Relaxed crystal structures

ZnIn2SnSb4 (I-42m), relaxed in r2SCAN:
{"group": "I-42m", "cell": {"a": 6.432, "c": 12.912}, "sites": [["Zn", "2a", 0, 0, 0], ["In", "4d", 0, 0.5, 0.25], ["Sn", "2b", 0, 0, 0.5], ["Sb", "8i", 0.2377, 0.2377, 0.1201]]}
